Relaxed structures: Pm-3m LuPd(110) on Pnma SrCaSn(100)

6 cells of LuPd(110) on 2 of SrCaSn(100), with [1-10] along [001]; the film is strained by +0.9% and +0.0% in the plane and −0.4% along its normal. The learned potential PET-MAD placed the film on the substrate, for up to three pairs of terminations. DFT then relaxed up to 6 Å on each side of the interface, with the rest of the substrate held and the rest of the film rigid, and the same atoms of each slab alone.

The interface (24 Ca, 30 Lu, 30 Pd, 24 Sn and 24 Sr atoms), relaxed in r2SCAN+rVV10:
132
Lattice="0 9.6068 0 -10.2823 0 0 0 0 50.4" pbc="T T F"
Sr -8.998 7.885 7.349
Sr -3.857 7.885 7.349
Ca -9.001 3.959 7.984
Ca -3.86 3.959 7.984
Sn -6.426 5.95 8.603
Sn -1.285 5.95 8.603
Sn -8.998 1.097 9.195
Sn -3.856 1.097 9.195
Ca -6.425 9.056 9.84
Ca -1.284 9.056 9.84
Sr -6.425 3.086 10.809
Sr -1.284 3.086 10.809
Sr -8.994 6.578 11.239
Sr -3.853 6.578 11.239
Ca -8.998 0.694 12.349
Ca -3.857 0.694 12.349
Sn -6.426 8.554 13.05
Sn -1.285 8.554 13.05
Sn -8.997 3.751 13.283
Sn -3.856 3.751 13.283
Ca -6.426 5.484 14.016
Ca -1.285 5.484 14.016
Sr -6.426 1.752 15.089
Sr -1.285 1.752 15.089
Sr -8.997 7.855 15.453
Sr -3.856 7.855 15.453
Ca -8.997 4.123 16.526
Ca -3.856 4.123 16.526
Sn -6.426 5.856 17.259
Sn -1.285 5.856 17.259
Sn -8.997 1.053 17.492
Sn -3.856 1.053 17.492
Ca -6.426 8.927 18.225
Ca -1.285 8.927 18.225
Sr -6.426 3.052 19.298
Sr -1.285 3.052 19.298
Sr -8.997 6.555 19.661
Sr -3.856 6.555 19.661
Ca -8.997 0.68 20.734
Ca -3.856 0.68 20.734
Sn -6.426 8.554 21.467
Sn -1.285 8.554 21.467
Sn -8.997 3.751 21.701
Sn -3.856 3.751 21.701
Ca -6.426 5.484 22.433
Ca -1.285 5.484 22.433
Sr -6.426 1.752 23.506
Sr -1.285 1.752 23.506
Sr -8.997 7.855 23.87
Sr -3.856 7.855 23.87
Ca -8.997 4.123 24.943
Ca -3.856 4.123 24.943
Sn -6.426 5.856 25.676
Sn -1.285 5.856 25.676
Sn -8.997 1.053 25.909
Sn -3.856 1.053 25.909
Ca -6.447 8.908 26.661
Ca -1.266 8.909 26.66
Sr -6.443 3.075 27.64
Sr -1.268 3.077 27.644
Sr -3.855 6.513 28.072
Sr -9 6.485 28.238
Ca -3.856 0.559 29.055
Ca -8.999 0.55 29.229
Sn -6.404 8.498 29.852
Sn -1.31 8.498 29.85
Sn -3.856 3.706 30.007
Sn -9 3.768 30.451
Ca -6.292 5.664 30.992
Ca -1.424 5.667 31.001
Sr -6.364 1.815 31.217
Sr -1.351 1.813 31.224
Lu -7.284 8.504 33.274
Lu -3.885 8.468 33.276
Lu -0.483 8.507 33.279
Lu -3.88 3.784 33.385
Pd -9.024 1.292 33.647
Lu -7.398 3.779 33.701
Lu -0.376 3.777 33.722
Pd -9.031 6.192 33.698
Pd -5.652 6.105 33.776
Pd -2.113 6.108 33.778
Pd -5.503 1.318 33.865
Pd -2.267 1.317 33.862
Pd -9.02 8.543 35.706
Pd -5.566 8.517 35.745
Pd -2.207 8.518 35.752
Lu -7.332 1.257 35.904
Lu -0.437 1.253 35.906
Pd -5.561 3.739 35.887
Pd -2.213 3.74 35.893
Lu -7.325 6.221 35.94
Lu -3.885 6.162 35.918
Lu -0.443 6.226 35.943
Lu -3.885 1.308 35.976
Pd -9.021 3.72 35.971
Pd -9.026 1.349 38.27
Pd -5.598 1.349 38.27
Pd -2.171 1.349 38.27
Lu -7.312 3.751 38.27
Lu -3.885 3.751 38.27
Lu -0.457 3.751 38.27
Pd -9.026 6.153 38.27
Pd -5.598 6.153 38.27
Pd -2.171 6.153 38.27
Lu -7.312 8.554 38.27
Lu -3.885 8.554 38.27
Lu -0.457 8.554 38.27
Lu -7.313 1.343 40.61
Lu -3.885 1.343 40.61
Lu -0.458 1.343 40.61
Lu -7.313 6.146 40.61
Lu -3.885 6.146 40.61
Lu -0.458 6.146 40.61
Pd -9.026 3.743 40.751
Pd -5.598 3.743 40.751
Pd -2.171 3.743 40.751
Pd -9.026 8.547 40.751
Pd -5.598 8.547 40.751
Pd -2.171 8.547 40.751
Pd -9.026 1.335 42.815
Pd -5.599 1.335 42.815
Pd -2.172 1.335 42.815
Pd -9.026 6.138 42.815
Pd -5.599 6.138 42.815
Pd -2.172 6.138 42.815
Lu -7.314 3.739 43.076
Lu -3.886 3.739 43.076
Lu -0.459 3.739 43.076
Lu -7.314 8.542 43.076
Lu -3.886 8.542 43.076
Lu -0.459 8.542 43.076

The strained slab of Pm-3m LuPd(110) alone (30 Lu and 30 Pd atoms), relaxed in r2SCAN+rVV10:
60
Lattice="0 9.6068 0 -10.2823 0 0 0 0 23.04" pbc="T T F"
Lu -7.315 3.747 6.763
Lu -3.888 3.747 6.763
Lu -0.46 3.747 6.763
Lu -7.315 8.55 6.763
Lu -3.888 8.55 6.763
Lu -0.46 8.55 6.763
Pd -9.028 1.344 7.006
Pd -5.601 1.344 7.006
Pd -2.174 1.344 7.006
Pd -9.028 6.147 7.006
Pd -5.601 6.147 7.006
Pd -2.174 6.147 7.006
Pd -9.028 3.747 9.066
Pd -5.601 3.747 9.066
Pd -2.173 3.747 9.066
Pd -9.028 8.55 9.066
Pd -5.601 8.55 9.066
Pd -2.173 8.55 9.066
Lu -7.315 1.346 9.175
Lu -3.887 1.346 9.175
Lu -0.46 1.346 9.175
Lu -7.315 6.15 9.175
Lu -3.887 6.15 9.175
Lu -0.46 6.15 9.175
Pd -9.028 1.349 11.519
Pd -5.6 1.349 11.519
Pd -2.173 1.349 11.519
Lu -7.314 3.75 11.519
Lu -3.887 3.75 11.519
Lu -0.459 3.75 11.519
Pd -9.028 6.152 11.519
Pd -5.6 6.152 11.519
Pd -2.173 6.152 11.519
Lu -7.314 8.554 11.519
Lu -3.887 8.554 11.519
Lu -0.459 8.554 11.519
Lu -7.315 1.342 13.859
Lu -3.888 1.342 13.859
Lu -0.46 1.342 13.859
Lu -7.315 6.145 13.859
Lu -3.888 6.145 13.859
Lu -0.46 6.145 13.859
Pd -9.028 3.743 13.999
Pd -5.6 3.743 13.999
Pd -2.173 3.743 13.999
Pd -9.028 8.546 13.999
Pd -5.6 8.546 13.999
Pd -2.173 8.546 13.999
Pd -9.028 1.334 16.064
Pd -5.601 1.334 16.064
Pd -2.174 1.334 16.064
Pd -9.028 6.137 16.064
Pd -5.601 6.137 16.064
Pd -2.174 6.137 16.064
Lu -7.316 3.738 16.325
Lu -3.889 3.738 16.325
Lu -0.461 3.738 16.325
Lu -7.316 8.542 16.325
Lu -3.889 8.542 16.325
Lu -0.461 8.542 16.325
